Relaxed surfaces of Co3GeSi5 (P-3m1)

Miller indices refer to the conventional cell with roughly a = 3.8 Å, c = 18.6 Å. A slab's termination, or an adsorbate's site, needn't be the most stable one. Unless it was free, the lattice is the bulk crystal's, which may come from another functional.

A (0001) slab (6 Co, 2 Ge and 10 Si atoms), relaxed in r2SCAN:
18
Lattice="3.7845 0 0 -1.8923 3.2775 0 0 0 31.0237" pbc="T T F"
Ge 1.892 1.092 7.037
Co 0 2.185 7.858
Si 0 0 8.646
Si 0 2.185 10.145
Co 0 0 10.937
Si 1.892 1.092 11.682
Si 0 0 13.231
Co 1.892 1.092 13.991
Si 0 2.185 14.732
Si 1.892 1.092 16.292
Co 0 2.185 17.032
Si 0 0 17.792
Si 0 2.185 19.342
Co 0 0 20.087
Si 1.892 1.092 20.879
Si 0 0 22.377
Co 1.892 1.092 23.166
Ge 0 2.185 23.986
